Relaxed structures: P6222 NbGe2(10-10) on Fd-3m ScNi2(110)

1 cell of NbGe2(10-10) on 1 of ScNi2(110), with [1-210] along [1-10]; the film is strained by +1.0% and −2.5% in the plane and +0.4% along its normal. The learned potential PET-MAD placed the film on the substrate, for up to three pairs of terminations. DFT then relaxed up to 6 Å on each side of the interface, with the rest of the substrate held and the rest of the film rigid, and the same atoms of each slab alone.

The interface (18 Ge, 9 Nb, 20 Ni and 10 Sc atoms), relaxed in r2SCAN+rVV10:
57
Lattice="4.835 0 0 0 6.8377 0 0 0 38.4" pbc="T T F"
Sc 2.42 3.288 7.407
Sc 0.004 5.26 7.407
Ni 1.206 0.855 7.607
Ni 3.624 0.852 7.61
Ni 4.834 2.69 8.408
Ni 2.416 5.856 8.409
Ni 1.208 4.272 9.716
Ni 3.626 4.276 9.715
Sc 0.005 0.018 9.808
Sc 2.423 1.692 9.807
Ni 0.001 2.577 10.919
Ni 2.418 5.971 10.917
Ni 1.209 0.855 12.128
Ni 3.626 0.855 12.128
Sc 2.418 3.419 12.128
Sc 0 5.128 12.128
Ni 0.005 2.555 13.343
Ni 2.412 5.984 13.315
Sc 2.417 1.664 14.498
Ni 1.204 4.281 14.525
Ni 3.636 4.29 14.515
Sc 4.829 6.772 14.55
Ni 2.412 5.996 15.731
Ni 4.828 2.617 15.771
Sc 2.429 3.428 16.78
Ni 1.2 0.91 16.883
Ni 3.644 0.893 16.914
Sc 4.824 5.235 17.187
Ni 2.312 5.937 18.096
Ni 0.043 2.609 18.251
Nb 2.548 1.482 19.086
Ge 1.591 4.025 19.373
Ge 3.883 6.112 19.733
Ge 0.163 1.459 20.316
Nb 3.826 3.777 20.985
Nb 1.445 6.077 21.054
Ge 2.636 1.514 21.869
Ge 1.445 3.783 22.453
Ge 3.816 6.045 22.515
Nb 0.217 1.504 23.216
Ge 3.824 3.783 23.891
Ge 1.445 6.046 23.904
Ge 2.638 1.497 24.598
Nb 1.427 3.788 25.349
Nb 3.845 6.043 25.351
Ge 0.22 1.493 26.137
Ge 3.875 3.773 26.811
Ge 1.404 6.052 26.809
Nb 2.635 1.496 27.453
Ge 1.401 3.759 28.231
Ge 3.877 6.071 28.234
Ge 0.225 1.496 29.073
Nb 3.801 3.77 29.612
Nb 1.474 6.059 29.611
Ge 2.638 1.493 30.37
Ge 1.232 3.667 31.02
Ge 4.052 6.165 31.026

The slab of Fd-3m ScNi2(110) alone (20 Ni and 10 Sc atoms), relaxed in r2SCAN+rVV10:
30
Lattice="4.835 0 0 0 6.8377 0 0 0 24" pbc="T T F"
Sc 2.42 3.288 6.718
Sc 0.004 5.26 6.719
Ni 1.206 0.855 6.919
Ni 3.624 0.852 6.922
Ni 4.834 2.69 7.72
Ni 2.416 5.856 7.72
Ni 1.208 4.272 9.027
Ni 3.626 4.276 9.027
Sc 0.005 0.018 9.119
Sc 2.423 1.692 9.119
Ni 0.001 2.577 10.23
Ni 2.418 5.971 10.229
Ni 1.209 0.855 11.439
Ni 3.626 0.855 11.439
Sc 2.418 3.419 11.439
Sc 0 5.128 11.439
Ni 0 2.573 12.636
Ni 2.418 5.974 12.635
Sc 2.418 1.718 13.837
Ni 1.21 4.274 13.846
Ni 3.627 4.274 13.846
Sc 0.001 6.829 13.837
Ni 0.001 2.567 15.034
Ni 2.418 5.98 15.034
Ni 1.211 0.855 16.176
Ni 3.628 0.854 16.176
Sc 2.419 3.334 16.365
Sc 0.002 5.213 16.364
Ni 0.002 2.728 17.3
Ni 2.419 5.819 17.3

The strained slab of P6222 NbGe2(10-10) alone (18 Ge and 9 Nb atoms), relaxed in r2SCAN+rVV10:
27
Lattice="4.835 0 0 0 6.8377 0 0 0 25.6" pbc="T T F"
Nb 2.61 1.478 6.904
Ge 1.601 3.844 7.148
Ge 3.624 5.951 7.149
Ge 0.193 1.479 7.946
Nb 3.86 3.762 8.718
Nb 1.363 6.034 8.717
Ge 2.611 1.479 9.548
Ge 1.446 3.747 10.115
Ge 3.776 6.049 10.115
Nb 0.194 1.479 10.884
Ge 3.81 3.78 11.565
Ge 1.412 6.016 11.564
Ge 2.612 1.479 12.275
Nb 1.401 3.771 13.026
Nb 3.819 6.025 13.029
Ge 0.194 1.475 13.814
Ge 3.849 3.755 14.488
Ge 1.378 6.035 14.487
Nb 2.609 1.479 15.13
Ge 1.375 3.741 15.909
Ge 3.852 6.053 15.912
Ge 0.199 1.479 16.751
Nb 3.776 3.752 17.29
Nb 1.448 6.041 17.289
Ge 2.612 1.475 18.047
Ge 1.206 3.649 18.698
Ge 4.026 6.147 18.703

The interface (18 Ge, 9 Nb, 20 Ni and 10 Sc atoms), relaxed in r2SCAN+rVV10:
57
Lattice="4.835 0 0 0 6.8377 0 0 0 38.4" pbc="T T F"
Ni 2.424 6.136 7.089
Sc 2.423 1.778 8.036
Sc 0.004 6.692 7.997
Ni 1.206 4.273 8.247
Ni 3.632 4.278 8.247
Ni 0.001 2.453 9.137
Ni 2.417 5.993 9.342
Ni 1.207 0.861 10.46
Ni 3.628 0.859 10.461
Sc 2.42 3.408 10.485
Sc 0.003 5.122 10.511
Ni 0.001 2.569 11.642
Ni 2.418 6.006 11.708
Sc 0 0 12.87
Sc 2.418 1.709 12.87
Ni 1.209 4.274 12.87
Ni 3.626 4.274 12.87
Ni 0.003 2.57 14.078
Ni 2.42 5.979 14.062
Ni 1.212 0.854 15.269
Ni 3.631 0.86 15.258
Sc 2.42 3.38 15.307
Sc 4.827 5.081 15.256
Ni 2.428 6.024 16.415
Ni 0.003 2.438 16.598
Ni 1.261 4.263 17.537
Ni 3.625 4.274 17.622
Sc 4.82 6.695 17.723
Sc 2.46 1.7 17.756
Ni 2.371 6.016 18.773
Nb 0.135 2.836 19.288
Ge 3.962 5.062 20.02
Ge 1.224 0.595 20.091
Ge 2.555 2.86 20.477
Nb 3.701 0.535 21.35
Nb 1.362 5.05 21.443
Ge 0.113 2.79 22.192
Ge 3.784 5.079 22.842
Ge 1.286 0.523 22.853
Nb 2.534 2.798 23.556
Ge 3.757 0.508 24.249
Ge 1.309 5.078 24.262
Ge 0.114 2.796 24.952
Nb 1.321 0.504 25.705
Nb 3.737 5.087 25.703
Ge 2.53 2.792 26.491
Ge 3.714 0.513 27.163
Ge 1.35 5.072 27.165
Nb 0.111 2.795 27.807
Ge 1.353 0.532 28.588
Ge 3.712 5.058 28.585
Ge 2.535 2.795 29.427
Nb 3.784 0.52 29.966
Nb 1.277 5.069 29.967
Ge 0.114 2.792 30.724
Ge 1.528 0.626 31.38
Ge 3.542 4.966 31.375

The slab of Fd-3m ScNi2(110) alone (20 Ni and 10 Sc atoms), relaxed in r2SCAN+rVV10:
30
Lattice="4.835 0 0 0 6.8377 0 0 0 25.6" pbc="T T F"
Ni 2.424 6.136 7.009
Sc 0.004 6.692 7.917
Sc 2.423 1.778 7.955
Ni 1.206 4.273 8.167
Ni 3.632 4.278 8.166
Ni 0.001 2.453 9.056
Ni 2.417 5.993 9.262
Ni 1.207 0.861 10.379
Ni 3.628 0.859 10.38
Sc 2.42 3.408 10.405
Sc 0.003 5.122 10.43
Ni 0.001 2.569 11.562
Ni 2.418 6.006 11.627
Sc 0 0 12.789
Sc 2.418 1.709 12.789
Ni 1.209 4.274 12.789
Ni 3.626 4.274 12.789
Ni 0 2.555 14.013
Ni 2.418 6.002 13.988
Sc 0.001 5.113 15.136
Ni 1.206 0.855 15.216
Ni 3.631 0.855 15.217
Sc 2.418 3.406 15.178
Ni 2.418 5.985 16.356
Ni 0.001 2.468 16.527
Ni 1.207 4.272 17.431
Ni 3.633 4.273 17.431
Sc 2.42 1.768 17.631
Sc 0.002 6.691 17.64
Ni 2.42 6.114 18.608

The interface (18 Ge, 9 Nb, 20 Ni and 10 Sc atoms), relaxed in r2SCAN+rVV10:
57
Lattice="4.835 0 0 0 6.8377 0 0 0 38.4" pbc="T T F"
Sc 2.42 3.288 7.477
Sc 0.004 5.26 7.477
Ni 1.206 0.855 7.678
Ni 3.624 0.852 7.681
Ni 4.834 2.69 8.479
Ni 2.416 5.856 8.479
Ni 1.208 4.272 9.786
Ni 3.626 4.276 9.786
Sc 0.005 0.018 9.878
Sc 2.423 1.692 9.878
Ni 0.001 2.577 10.989
Ni 2.418 5.971 10.988
Ni 1.209 0.855 12.198
Ni 3.626 0.855 12.198
Sc 2.418 3.419 12.198
Sc 0 5.128 12.198
Ni 4.831 2.579 13.363
Ni 2.412 5.987 13.419
Sc 2.396 1.691 14.593
Ni 1.208 4.275 14.606
Ni 3.642 4.283 14.592
Sc 4.807 6.823 14.591
Ni 4.804 2.564 15.742
Ni 2.44 5.947 15.876
Ni 1.184 0.844 16.848
Sc 2.429 3.433 16.943
Ni 3.582 0.893 17.03
Sc 0.059 5.29 17.092
Ni 0.103 2.68 18.073
Ni 2.487 6.065 18.71
Ge 1.822 1.51 18.985
Ge 3.678 4.078 19.285
Ge 0.226 6.269 19.767
Nb 1.327 3.909 20.514
Nb 3.892 1.65 20.571
Ge 2.61 6.192 21.316
Ge 1.459 1.641 21.956
Ge 3.767 3.934 22.009
Nb 0.202 6.194 22.685
Ge 3.812 1.636 23.381
Ge 1.428 3.912 23.374
Ge 2.612 6.198 24.095
Nb 1.409 1.656 24.832
Nb 3.827 3.91 24.835
Ge 0.2 6.202 25.586
Ge 3.854 1.659 26.299
Ge 1.384 3.904 26.298
Nb 2.618 6.202 26.961
Ge 1.406 1.622 27.754
Ge 3.832 3.942 27.75
Ge 0.201 6.201 28.314
Nb 3.828 1.647 29.107
Nb 1.41 3.925 29.104
Ge 2.625 6.199 29.997
Ge 1.235 1.75 30.722
Ge 4.017 3.802 30.729
Nb 0.207 6.193 30.974

The strained slab of P6222 NbGe2(10-10) alone (18 Ge and 9 Nb atoms), relaxed in r2SCAN+rVV10:
27
Lattice="4.835 0 0 0 6.8377 0 0 0 25.6" pbc="T T F"
Ge 1.561 1.539 6.886
Ge 3.65 4.008 6.888
Ge 0.189 6.192 7.543
Nb 3.868 1.64 8.29
Nb 1.343 3.905 8.29
Ge 2.606 6.191 8.99
Ge 1.433 1.607 9.675
Ge 3.778 3.937 9.676
Nb 0.188 6.191 10.473
Ge 3.788 1.64 11.098
Ge 1.423 3.904 11.097
Ge 2.606 6.19 11.815
Nb 1.396 1.644 12.561
Nb 3.815 3.899 12.564
Ge 0.188 6.191 13.315
Ge 3.842 1.648 14.029
Ge 1.371 3.893 14.027
Nb 2.605 6.191 14.691
Ge 1.394 1.61 15.484
Ge 3.82 3.93 15.48
Ge 0.189 6.19 16.044
Nb 3.815 1.635 16.836
Nb 1.397 3.913 16.833
Ge 2.613 6.188 17.727
Ge 1.223 1.739 18.451
Ge 4.004 3.791 18.459
Nb 0.195 6.182 18.703
